Relaxed structures from a DFT study of an O vacancy holding one H in amorphous In-Ga-Zn oxide (In:Ga:Zn = 3:2:1)

They can include metastable forms and reference structures, such as a clean host or a free molecule. Learned potentials proposed many of the starting structures, and made any amorphous part.

A periodic cell (Ga24HIn36O101Zn12, charge -1), relaxed in HSE06:
174
Lattice="13.0751 0 0 0 13.0751 0 0 0 13.0751" pbc="T T T"
O 8.781 9.281 0.033
O 5.504 11.383 0.003
O 6.447 3.045 0.077
O 11.696 0.374 0.426
In 7.82 7.42 0.435
Zn 2.353 2.756 0.591
In 8.11 1.906 0.652
In 12.229 2.334 0.685
O 1.099 1.205 0.772
O 4.2 6.096 0.818
Zn 12.544 7.454 0.76
In 9.35 4.719 0.896
O 1.029 11.607 0.887
O 6.033 8.569 0.978
O 0.389 3.889 1.109
O 10.713 11.125 1.113
In 7.087 12.092 1.093
In 5.599 4.5 1.336
O 7.415 5.522 1.274
O 3.221 9.102 1.31
O 3.533 -0.001 1.362
Ga 4.502 7.742 1.612
In 12.591 10.324 1.592
Ga 9.599 9.644 1.753
O 9.024 0.46 1.864
O 11.151 8.409 1.851
O 6.55 0.853 1.96
O 3.947 3.223 2.017
Ga 1.772 12.964 2.055
Zn 4.669 1.319 2.173
O 0.538 6.853 2.281
O 7.98 10.759 2.3
O 10.863 5.086 2.405
O 8.537 8.084 2.442
In 10.87 12.873 2.428
O 8.562 3.199 2.512
In 13.069 4.931 2.791
Ga 3.402 10.325 2.758
O 11.72 2.066 2.86
In 6.749 9.153 3.08
O 5.169 10.692 3.114
O 12.798 12.574 3.12
In 10.213 6.986 3.226
O 5.319 7.584 3.302
O 1.618 1.274 3.431
Zn 10.342 3.399 3.382
O 2.338 11.682 3.41
O 5.631 4.7 3.522
In 8.045 1.029 3.629
O 0.007 9.767 3.586
O 10.143 10.211 3.619
O 1.824 4.489 3.659
Ga 3.633 4.17 3.772
Zn 7.615 4.443 3.753
In 1.121 7.943 3.823
O 2.878 9.002 3.967
O 4.616 0.791 4.101
Ga 12.925 1.297 4.069
Zn 8.608 11.267 4.205
O 9.851 12.985 4.33
O 8.927 5.752 4.354
Ga 5.371 6.319 4.644
Ga 11.456 9.513 4.604
Ga 2.902 1.182 4.692
O 11.437 7.705 4.846
In 0.667 11.553 4.784
In 5.355 11.941 4.777
O 7.386 2.539 4.936
O 7.377 9.83 4.947
O 12.356 5.031 4.953
O 7.284 12.633 4.951
O 3.746 5.653 5.088
O 3.486 2.887 5.189
O 10.285 2.887 5.247
O 0.224 2.577 5.538
Zn 1.425 4.173 5.475
O 12.586 0.167 5.624
Ga 2.978 9.388 5.749
In 5.423 2.145 5.808
O 1.333 7.44 5.763
Ga 11.784 3.596 6.008
O 6.6 6.349 5.972
O 11.879 10.665 5.982
O 2.174 0.221 6.076
O 4.196 10.805 6.085
In 10.659 12.595 6.223
Ga 8.74 2.696 6.252
In 8.706 6.41 6.299
O 1.511 10.356 6.292
In 12.563 6.593 6.421
O 5.188 0.195 6.595
O 4.009 8.186 6.638
Ga 8.063 9.819 6.637
Zn 0.63 1.141 6.935
H 5.791 3.345 7.047
O 8.431 4.305 7.012
In 2.946 6.396 7.014
O 9.047 8.362 6.989
O 9.103 11.354 7.014
O 8.981 1.109 7.14
O 1.18 5.101 7.149
In 3.398 12.323 7.443
In 7.336 12.699 7.403
O 10.562 6.267 7.481
Zn 6.34 5.276 7.622
In 13.07 10.041 7.697
O 6.722 10.586 7.658
O 11.654 3.77 7.801
In 5.013 9.519 7.87
O 4.479 5.31 8.065
O 12.775 7.929 8.059
O 11.062 12.954 8.29
In 10.554 8.068 8.608
O 0.559 1.743 8.722
In 9.696 4.611 8.686
In 0.458 3.909 8.794
O 7.749 5.975 8.811
O 3.538 10.694 8.778
O 0.865 11.699 8.798
O 11.365 10.017 8.915
O 3.604 0.594 9.014
O 2.623 7.275 8.992
Zn 9.919 11.311 8.978
Ga 9.695 1.034 9.077
In 5.632 1.201 9.056
O 5.622 8.009 9.184
O 9.339 2.734 9.545
O 2.454 3.584 9.467
O 8.465 12.68 9.488
Ga 4.075 4.404 9.587
In 12.619 0.12 9.769
Ga 7.303 7.41 9.814
O 8.86 8.449 9.836
Ga 2.116 10.898 9.936
O 5.259 3.058 9.977
In 0.778 7.28 9.987
Ga 4.094 7.432 10.081
In 2.409 1.718 10.262
O 0.287 5.303 10.298
O 1.031 9.401 10.394
O 10.369 4.964 10.562
O 11.586 7.771 10.616
O 10.78 0.836 10.706
O 4.236 5.754 10.911
O 7.13 10.593 10.978
O 10.035 10.744 11.039
Ga 7.323 12.426 10.957
O 5.798 0.374 11.117
O 1.078 0.473 11.139
Zn 10.573 2.984 11.127
In 12.06 9.793 11.076
Ga 8.653 9.553 11.311
O 4.002 8.687 11.447
O 12.39 11.771 11.533
Ga 10.905 6.323 11.584
O 6.972 7.816 11.591
O 2.732 11.206 11.647
Zn 5.362 2.346 11.773
O 12.45 3.056 11.781
O 1.838 7.164 12.014
O 3.543 1.682 12.1
Ga 0.334 4.604 12.136
In 5.722 9.521 12.147
In 10.384 12.451 12.224
O 2.187 4.288 12.405
Ga 3.071 5.871 12.384
In 3.994 12.695 12.435
In 2.151 9.231 12.451
O 8.257 12.959 12.509
Ga 0.396 12.851 12.71
O 12.262 5.929 12.751
O 9.566 6.431 12.861
O 0.04 9.171 12.995
O 9.838 2.929 13.059

A periodic cell (Ga24HIn36O101Zn12, charge +1), relaxed in r2SCAN:
174
Lattice="13.0751 0 0 0 13.0751 0 0 0 13.0751" pbc="T T T"
O 6.476 3.001 0.012
In 7.796 7.435 0.34
O 11.676 0.385 0.467
In 8.171 1.888 0.593
Zn 2.354 2.774 0.556
In 12.269 2.356 0.672
O 1.126 1.199 0.775
In 9.326 4.718 0.791
O 4.203 6.08 0.765
Zn 12.623 7.369 0.796
O 6.04 8.647 0.906
O 10.739 11.05 0.918
O 0.565 3.921 0.972
O 1.01 11.597 0.952
In 7.082 12.126 1.052
O 7.395 5.536 1.215
In 5.617 4.472 1.252
O 3.217 9.072 1.279
O 3.546 0.018 1.451
Ga 4.549 7.75 1.503
Ga 9.595 9.639 1.627
In 12.619 10.175 1.563
O 9.036 0.387 1.808
O 11.154 8.41 1.78
O 6.537 0.86 1.999
O 3.937 3.211 1.969
Ga 1.76 13.003 2.107
O 7.992 10.774 2.244
Zn 4.677 1.324 2.277
O 10.835 5.13 2.267
O 8.549 8.111 2.35
O 8.562 3.179 2.427
O 0.468 6.836 2.409
In 10.812 12.592 2.432
In 12.982 4.815 2.711
Ga 3.342 10.294 2.729
O 12.019 2.597 2.884
In 6.754 9.178 3.003
In 10.214 6.984 3.122
O 5.135 10.694 3.061
O 12.773 12.817 3.092
O 5.353 7.589 3.205
Zn 10.296 3.521 3.357
O 10.276 10.432 3.449
O 1.699 1.347 3.462
O 5.562 4.733 3.495
O 2.359 11.696 3.454
In 8.054 1.038 3.591
Ga 3.653 4.205 3.634
O 1.871 4.824 3.607
O 0.001 9.862 3.553
Zn 7.572 4.375 3.705
In 1.928 7.092 3.811
O 2.904 8.959 3.942
Ga 12.962 1.434 4.035
O 8.926 5.669 4.222
Zn 8.621 11.245 4.161
O 4.668 0.919 4.327
O 9.827 13.021 4.325
Ga 11.495 9.521 4.479
Ga 5.407 6.381 4.594
In 0.583 11.568 4.685
In 5.265 11.986 4.682
Ga 2.927 1.35 4.794
O 7.458 2.595 4.876
O 12.3 5.122 4.867
O 11.117 7.784 4.897
O 7.535 9.728 4.862
O 7.231 12.581 4.916
O 3.648 5.991 4.955
O 10.339 2.905 5.184
O 3.344 3.14 5.155
O 0.268 2.675 5.53
Zn 1.566 4.152 5.465
O 12.648 0.237 5.619
O 1.322 7.583 5.725
Ga 2.933 9.486 5.681
Ga 11.808 3.692 5.946
O 6.628 6.34 5.926
O 11.907 10.669 5.921
In 5.555 2.452 6.009
In 8.814 6.428 6.126
O 4.166 10.979 6.111
O 2.248 0.493 6.228
Ga 8.81 2.723 6.189
In 10.742 12.604 6.177
In 12.517 6.704 6.269
O 1.574 10.569 6.342
O 3.965 8.32 6.631
Ga 8.097 9.739 6.589
O 9.215 11.257 6.925
Zn 0.588 1.266 6.96
O 8.414 4.33 6.956
In 2.804 6.597 6.994
O 9.018 1.124 7.07
O 1.175 5.16 7.074
O 8.951 8.264 7.09
O 5.731 0.535 7.162
In 7.536 12.597 7.158
H 4.315 4.366 7.279
O 10.581 6.247 7.419
Zn 6.552 5.199 7.546
In 2.871 12.113 7.515
O 6.776 10.589 7.565
O 11.624 3.749 7.746
In 13.056 10.031 7.654
O 4.472 5.132 7.867
In 5.039 9.6 7.856
O 12.803 7.924 8.002
O 11.054 12.932 8.272
In 10.559 8.034 8.589
In 0.415 3.955 8.721
In 9.684 4.63 8.67
O 0.47 1.772 8.781
O 3.507 10.6 8.849
O 0.918 11.699 8.778
O 7.719 5.847 8.934
O 11.372 10 8.891
Zn 9.927 11.312 8.913
Ga 9.68 1.052 9.017
In 5.164 1.224 8.999
O 2.655 7.212 9.003
O 3.289 0.428 9.079
O 5.629 7.965 9.071
O 2.485 3.532 9.264
O 8.321 12.763 9.274
O 9.327 2.745 9.506
Ga 4.026 4.403 9.626
In 12.582 0.102 9.789
Ga 7.289 7.37 9.798
O 8.867 8.38 9.848
O 5.263 3.086 9.911
In 0.763 7.28 9.971
Ga 2.102 10.875 10.018
Ga 4.13 7.5 10.064
In 2.233 1.78 10.314
O 0.351 5.288 10.272
O 1.009 9.384 10.379
O 10.479 4.93 10.517
O 11.611 7.749 10.572
O 10.722 0.824 10.678
O 5.833 0.447 10.823
O 4.298 5.779 10.826
O 7.097 10.617 10.836
Ga 7.314 12.453 10.832
O 9.964 10.827 10.907
Zn 10.627 2.96 11.072
In 12.025 9.776 11.064
O 1.044 0.407 11.188
Ga 8.629 9.594 11.211
O 3.99 8.71 11.429
O 6.864 7.816 11.539
O 12.357 11.746 11.536
Ga 10.931 6.31 11.56
Zn 5.416 2.292 11.706
O 12.518 3.009 11.727
O 2.684 11.17 11.728
O 3.568 1.665 12.041
O 1.851 7.109 11.992
Ga 0.388 4.58 12.097
In 5.713 9.6 12.079
O 2.3 4.204 12.199
In 10.359 12.457 12.227
Ga 3.104 5.833 12.314
O 8.208 12.99 12.413
In 2.133 9.175 12.46
In 3.857 12.711 12.5
O 12.285 5.895 12.728
O 9.542 6.448 12.766
Ga 0.341 12.818 12.772
O 0.04 9.083 12.94
O 9.907 2.918 13.004
O 8.73 9.322 13.006
O 5.507 11.504 12.954

A periodic cell (Ga24HIn36O101Zn12, charge +1), relaxed in HSE06:
174
Lattice="13.0751 0 0 0 13.0751 0 0 0 13.0751" pbc="T T T"
O 6.444 2.973 0.05
In 7.806 7.44 0.327
O 11.673 0.395 0.452
In 8.161 1.905 0.631
Zn 2.322 2.815 0.612
In 12.279 2.352 0.693
O 1.128 1.212 0.782
In 9.314 4.732 0.808
O 4.212 6.08 0.757
Zn 12.621 7.385 0.819
O 6.044 8.647 0.892
O 10.739 11.066 0.926
O 0.995 11.625 0.945
O 0.536 3.933 1.003
In 7.075 12.126 1.029
O 7.378 5.548 1.162
In 5.619 4.479 1.252
O 3.221 9.06 1.282
O 3.539 0.021 1.456
Ga 4.561 7.748 1.495
In 12.615 10.201 1.543
Ga 9.599 9.64 1.623
O 9.049 0.438 1.846
O 11.149 8.417 1.792
O 6.544 0.832 2.012
O 3.938 3.215 1.975
Ga 1.759 13 2.105
O 7.976 10.785 2.225
Zn 4.683 1.32 2.281
O 10.827 5.148 2.286
O 8.543 8.119 2.339
O 8.556 3.229 2.42
O 0.485 6.839 2.42
In 10.795 12.595 2.436
In 12.975 4.843 2.725
Ga 3.332 10.267 2.74
O 12.009 2.582 2.884
In 6.755 9.181 2.99
In 10.191 6.996 3.128
O 5.118 10.672 3.083
O 12.742 12.814 3.091
O 5.358 7.595 3.197
Zn 10.297 3.506 3.348
O 10.263 10.426 3.436
O 2.337 11.67 3.437
O 1.69 1.31 3.478
O 5.556 4.742 3.483
O 13.059 9.884 3.523
In 8.038 1 3.616
Ga 3.652 4.203 3.633
O 1.878 4.833 3.601
Zn 7.576 4.377 3.734
In 1.925 7.081 3.833
Ga 12.955 1.423 4.034
O 2.888 8.947 3.96
O 8.905 5.707 4.239
Zn 8.613 11.226 4.155
O 4.657 0.899 4.325
O 9.815 12.995 4.34
Ga 11.494 9.519 4.449
Ga 5.4 6.383 4.586
In 0.573 11.562 4.666
In 5.254 11.982 4.674
Ga 2.929 1.347 4.8
O 7.542 9.705 4.847
O 7.484 2.575 4.874
O 12.329 5.122 4.882
O 11.131 7.787 4.875
O 7.213 12.557 4.92
O 3.646 6.007 4.96
O 3.334 3.134 5.135
O 10.347 2.926 5.19
O 0.261 2.665 5.521
Zn 1.562 4.15 5.456
O 12.649 0.219 5.611
O 1.301 7.552 5.732
Ga 2.942 9.51 5.684
O 6.614 6.319 5.921
O 11.906 10.655 5.903
In 5.579 2.48 6.03
Ga 11.82 3.693 5.95
In 8.79 6.424 6.148
O 4.155 10.999 6.108
O 2.261 0.498 6.242
Ga 8.826 2.717 6.193
In 10.752 12.577 6.171
In 12.495 6.714 6.263
O 1.559 10.57 6.329
Ga 8.09 9.735 6.575
O 3.941 8.339 6.653
Zn 0.59 1.261 6.947
O 9.209 11.251 6.912
O 8.432 4.321 6.963
In 2.792 6.607 6.998
O 9.027 1.12 7.072
O 1.217 5.136 7.085
O 8.946 8.265 7.08
O 5.797 0.581 7.182
In 7.553 12.591 7.156
H 4.309 4.375 7.281
O 10.569 6.262 7.418
Zn 6.543 5.181 7.546
O 6.761 10.583 7.535
In 2.853 12.107 7.516
In 13.045 10.025 7.635
O 11.658 3.785 7.745
O 4.457 5.129 7.879
In 5.036 9.6 7.867
O 12.793 7.928 7.991
O 11.071 12.928 8.255
In 10.553 8.039 8.588
In 0.446 3.951 8.72
In 9.704 4.633 8.664
O 0.478 1.767 8.771
O 3.504 10.6 8.839
O 0.921 11.678 8.78
O 7.715 5.86 8.916
O 11.375 9.993 8.879
Zn 9.941 11.315 8.915
Ga 9.698 1.047 9.005
In 5.189 1.219 9.005
O 2.646 7.216 9.005
O 3.321 0.42 9.052
O 5.617 7.978 9.086
O 2.484 3.518 9.317
O 8.359 12.742 9.269
O 9.369 2.744 9.484
Ga 4.031 4.391 9.627
In 12.585 0.106 9.782
Ga 7.289 7.377 9.787
O 8.865 8.389 9.834
O 5.266 3.079 9.905
In 0.76 7.267 9.972
Ga 2.101 10.841 10.011
Ga 4.117 7.498 10.071
In 2.261 1.735 10.295
O 0.353 5.28 10.27
O 1.007 9.363 10.38
O 10.454 4.956 10.514
O 11.606 7.758 10.568
O 10.727 0.803 10.662
O 5.915 0.471 10.789
O 4.281 5.773 10.823
Ga 7.36 12.453 10.833
O 7.118 10.623 10.858
O 9.985 10.811 10.916
Zn 10.597 2.98 11.089
In 12.039 9.776 11.051
O 1.013 0.444 11.189
Ga 8.642 9.587 11.212
O 4.001 8.726 11.423
O 6.886 7.832 11.53
O 12.365 11.741 11.528
Ga 10.932 6.32 11.564
Zn 5.434 2.265 11.698
O 2.662 11.161 11.722
O 12.469 3.036 11.777
O 3.592 1.602 11.994
O 1.876 7.118 11.973
Ga 0.372 4.585 12.105
In 5.725 9.6 12.072
O 2.277 4.213 12.244
In 10.376 12.453 12.215
Ga 3.103 5.828 12.318
O 8.23 12.974 12.435
In 2.141 9.163 12.46
In 3.825 12.681 12.528
O 12.305 5.931 12.714
O 9.556 6.449 12.784
Ga 0.329 12.837 12.766
O 0.056 9.095 12.949
O 5.501 11.507 12.938
O 9.843 2.942 12.998
O 8.751 9.311 13.003

A periodic cell (Ga24HIn36O101Zn12, charge +1), relaxed in r2SCAN:
174
Lattice="13.0751 0 0 0 13.0751 0 0 0 13.0751" pbc="T T T"
O 6.469 2.967 0.014
O 8.726 9.35 0.016
O 11.697 0.366 0.414
In 7.799 7.44 0.385
In 8.164 1.923 0.614
In 12.213 2.35 0.675
Zn 2.271 2.801 0.741
Zn 12.431 7.401 0.726
O 1.119 1.161 0.778
O 4.171 6.041 0.84
In 9.357 4.737 0.857
O 5.981 8.588 0.938
O 1.011 11.548 0.922
In 7.14 12.134 1.05
O 7.381 5.524 1.135
O 10.684 11.129 1.131
O 0.487 3.826 1.176
In 5.621 4.43 1.261
O 3.159 9.048 1.331
O 3.491 12.969 1.513
Ga 4.479 7.707 1.586
In 12.55 10.26 1.606
Ga 9.568 9.643 1.748
O 8.979 0.419 1.822
O 11.109 8.4 1.836
O 6.512 0.836 2.01
O 3.925 3.124 1.992
Ga 1.692 12.936 2.138
O 0.523 6.898 2.196
Zn 4.647 1.201 2.327
O 7.96 10.759 2.297
O 8.58 3.241 2.398
O 10.883 5.089 2.379
O 8.5 8.062 2.403
In 10.875 12.915 2.417
Ga 3.353 10.325 2.727
O 11.717 2.036 2.829
In 0.023 4.978 2.778
In 6.727 9.119 3.033
O 5.145 10.636 3.012
O 12.832 12.597 3.112
In 10.169 6.96 3.235
Zn 10.338 3.399 3.336
O 5.269 7.555 3.288
O 1.678 1.292 3.465
O 5.575 4.701 3.461
O 2.311 11.639 3.476
In 7.968 1.029 3.633
Ga 3.65 4.12 3.64
O 0.025 9.728 3.595
O 1.976 4.891 3.652
O 10.114 10.125 3.66
Zn 7.607 4.302 3.797
In 1.192 7.9 3.77
O 2.928 9.005 3.993
Ga 12.966 1.322 4.051
Zn 8.62 11.246 4.177
O 4.611 0.621 4.257
O 8.866 5.7 4.328
O 9.826 12.947 4.298
Ga 5.421 6.305 4.61
Ga 11.476 9.457 4.611
In 5.388 11.802 4.696
Ga 2.969 1.172 4.774
O 11.452 7.649 4.831
In 0.65 11.529 4.798
O 7.472 2.604 4.884
O 12.404 5.023 4.891
O 7.269 9.846 4.926
O 7.275 12.582 4.987
O 3.272 2.975 5.137
O 10.361 2.829 5.177
Zn 1.505 4.172 5.398
O 4.005 5.434 5.414
O 0.28 2.604 5.495
O 12.616 0.195 5.614
Ga 3.051 9.44 5.749
O 1.357 7.508 5.76
Ga 11.818 3.59 5.945
O 6.606 6.512 5.978
O 11.992 10.628 5.963
O 2.155 0.261 6.128
Ga 8.791 2.662 6.172
O 4.251 10.912 6.19
In 10.732 12.577 6.168
H 5.773 0.91 6.344
In 8.719 6.271 6.33
In 12.574 6.566 6.388
O 1.645 10.459 6.4
Ga 8.118 9.666 6.538
In 4.82 3.629 6.571
O 4.056 8.228 6.659
Zn 0.613 1.21 6.935
O 9.146 8.261 6.894
O 9.274 11.17 6.878
O 8.559 4.238 7.008
In 2.842 6.51 7.029
O 5.746 0.328 7.126
O 9.046 1.06 7.073
O 1.18 5.103 7.102
In 7.635 12.49 7.203
O 10.647 6.2 7.488
In 2.947 12.106 7.561
In 0.052 9.978 7.716
O 6.882 10.482 7.671
O 11.691 3.675 7.752
Zn 6.072 6.168 7.805
In 5.081 9.588 7.891
O 12.828 7.888 8.046
O 4.386 5.282 8.062
O 11.113 12.883 8.263
In 10.586 8.021 8.576
In 0.473 3.882 8.746
In 9.796 4.516 8.655
O 7.789 6.102 8.716
In 5.243 1.565 8.781
O 0.547 1.71 8.757
O 1 11.671 8.795
O 3.435 0.576 8.901
O 11.418 9.978 8.919
O 3.581 10.605 8.914
Zn 9.967 11.25 8.937
Ga 9.748 0.995 9.012
O 2.619 7.301 9.014
O 5.628 7.869 9.076
O 8.448 12.642 9.262
O 2.493 3.538 9.391
O 9.357 2.668 9.53
Ga 4.018 4.479 9.705
In 12.635 0.066 9.786
Ga 7.398 7.467 9.831
O 8.91 8.532 9.798
O 5.289 3.223 10.021
In 0.748 7.257 9.994
Ga 2.132 10.802 10.048
Ga 4.073 7.499 10.116
In 2.353 1.703 10.303
O 0.315 5.26 10.267
O 0.993 9.362 10.408
O 6.028 0.617 10.503
O 10.38 4.889 10.561
O 11.601 7.709 10.593
O 10.78 0.79 10.678
Ga 7.329 12.477 10.786
O 7.094 10.642 10.883
O 4.228 5.827 10.952
O 10.006 10.784 10.985
Zn 10.613 2.91 11.106
In 12.012 9.754 11.093
O 1.124 0.357 11.166
Ga 8.613 9.613 11.288
O 6.969 7.921 11.545
O 3.989 8.727 11.462
O 12.381 11.734 11.536
Ga 10.913 6.267 11.56
Zn 5.492 2.193 11.667
O 12.522 2.99 11.747
O 2.675 11.112 11.763
O 3.655 1.564 12.009
O 1.805 7.114 12.025
Ga 0.367 4.565 12.07
In 5.694 9.632 12.142
In 10.362 12.441 12.233
O 2.219 4.211 12.359
Ga 3.045 5.838 12.425
O 8.219 12.999 12.39
In 2.079 9.159 12.521
In 3.772 12.66 12.588
O 12.254 5.827 12.75
Ga 0.372 12.804 12.746
O 9.582 6.475 12.827
O 5.535 11.577 12.927
O 9.948 2.921 13.047
O 13.033 9.116 12.978

A periodic cell (Ga24HIn36O101Zn12, charge +1), relaxed in HSE06:
174
Lattice="13.0751 0 0 0 13.0751 0 0 0 13.0751" pbc="T T T"
O 8.74 9.326 0.01
O 6.439 2.94 0.054
O 11.685 0.368 0.405
In 7.804 7.435 0.376
In 8.152 1.941 0.657
In 12.197 2.342 0.69
Zn 12.437 7.408 0.742
O 1.11 1.174 0.782
O 4.175 6.044 0.832
Zn 2.182 2.879 0.884
In 9.348 4.748 0.872
O 5.987 8.584 0.933
O 0.996 11.57 0.913
In 7.15 12.136 1.038
O 7.367 5.523 1.093
O 10.687 11.128 1.127
O 0.424 3.791 1.302
In 5.617 4.441 1.267
O 3.167 9.043 1.331
O 3.487 12.987 1.496
Ga 4.489 7.706 1.58
In 12.55 10.276 1.594
Ga 9.575 9.63 1.74
O 8.972 0.44 1.844
O 11.103 8.391 1.843
O 6.512 0.809 2.029
O 3.913 3.149 2.016
Ga 1.695 12.936 2.121
O 0.524 6.911 2.221
Zn 4.644 1.218 2.311
O 7.953 10.754 2.275
O 8.572 3.277 2.395
O 10.86 5.107 2.402
O 8.494 8.056 2.393
In 10.857 12.903 2.414
Ga 3.353 10.303 2.734
O 11.673 1.988 2.829
In 0.002 5.019 2.824
In 6.731 9.12 3.026
O 5.134 10.621 3.05
O 12.808 12.577 3.107
Zn 10.332 3.383 3.327
In 10.14 6.967 3.254
O 5.272 7.562 3.282
O 1.658 1.27 3.462
O 5.58 4.713 3.46
O 2.299 11.622 3.451
O 0.025 9.726 3.574
O 10.126 10.123 3.634
In 7.956 0.986 3.655
Ga 3.65 4.148 3.661
O 1.975 4.906 3.654
Zn 7.615 4.3 3.824
In 1.187 7.913 3.785
Ga 12.947 1.304 4.036
O 2.919 9.003 4.008
O 4.582 0.641 4.241
Zn 8.614 11.213 4.167
O 9.81 12.918 4.302
O 8.845 5.727 4.366
Ga 5.423 6.312 4.605
Ga 11.479 9.453 4.583
In 5.345 11.846 4.682
Ga 2.947 1.192 4.773
O 11.442 7.654 4.829
In 0.642 11.524 4.773
O 7.508 2.578 4.882
O 12.41 5.034 4.914
O 7.333 9.788 4.906
O 7.247 12.545 4.984
O 3.259 2.987 5.136
O 10.368 2.843 5.18
Zn 1.499 4.176 5.392
O 4.004 5.448 5.408
O 0.27 2.598 5.468
O 12.606 0.182 5.597
Ga 3.063 9.474 5.749
O 1.335 7.486 5.757
Ga 11.828 3.589 5.94
O 11.996 10.617 5.943
O 6.59 6.508 5.982
O 2.154 0.263 6.121
Ga 8.81 2.654 6.18
O 4.247 10.943 6.189
In 10.735 12.556 6.156
H 5.874 0.999 6.365
In 8.693 6.265 6.373
In 12.56 6.576 6.394
O 1.631 10.465 6.381
Ga 8.126 9.649 6.536
In 4.804 3.64 6.574
O 4.032 8.257 6.679
Zn 0.603 1.205 6.911
O 9.135 8.245 6.933
O 9.277 11.157 6.867
O 8.601 4.228 7.026
In 2.831 6.528 7.028
O 5.832 0.404 7.129
O 9.061 1.044 7.067
O 1.202 5.099 7.104
In 7.652 12.471 7.193
O 10.656 6.208 7.502
O 6.87 10.476 7.638
In 2.923 12.106 7.555
O 11.738 3.689 7.743
In 0.041 9.979 7.695
Zn 6.035 6.196 7.805
In 5.075 9.598 7.904
O 12.831 7.898 8.041
O 4.356 5.29 8.063
O 11.132 12.877 8.246
In 9.869 4.496 8.64
In 10.586 8.018 8.59
O 0.561 1.704 8.735
In 0.52 3.873 8.728
O 7.755 6.123 8.694
In 5.272 1.558 8.792
O 1.002 11.655 8.791
O 3.465 0.578 8.85
O 11.427 9.966 8.913
O 3.575 10.616 8.901
Zn 9.992 11.248 8.934
Ga 9.764 0.979 9
O 2.611 7.306 9.015
O 5.608 7.887 9.09
O 8.478 12.62 9.25
O 9.407 2.66 9.506
O 2.494 3.521 9.455
Ga 4.025 4.47 9.7
In 12.638 0.072 9.777
Ga 7.39 7.47 9.828
O 8.916 8.512 9.819
O 5.307 3.226 10
In 0.746 7.259 9.985
Ga 2.131 10.78 10.04
Ga 4.055 7.497 10.13
O 0.322 5.258 10.235
In 2.385 1.652 10.276
O 0.994 9.352 10.411
O 6.118 0.637 10.47
O 10.371 4.906 10.552
O 11.607 7.715 10.596
O 10.785 0.769 10.663
Ga 7.372 12.468 10.782
O 7.115 10.637 10.894
O 4.198 5.816 10.953
O 10.03 10.769 10.993
Zn 10.582 2.918 11.124
In 12.032 9.756 11.091
O 1.089 0.4 11.161
Ga 8.634 9.609 11.291
O 6.962 7.908 11.545
O 3.998 8.747 11.457
O 12.391 11.734 11.525
Zn 5.526 2.184 11.648
Ga 10.908 6.273 11.563
O 12.478 3.016 11.793
O 2.654 11.113 11.755
O 3.721 1.465 11.904
Ga 0.342 4.579 12.022
O 1.824 7.13 12.002
In 5.715 9.618 12.14
In 10.378 12.437 12.218
O 2.153 4.24 12.444
Ga 3.028 5.836 12.435
O 8.24 12.976 12.4
In 2.087 9.159 12.518
In 3.783 12.623 12.595
O 12.271 5.849 12.733
Ga 0.364 12.824 12.739
O 9.584 6.463 12.831
O 5.545 11.553 12.933
O 13.048 9.126 12.986
O 9.903 2.934 13.055
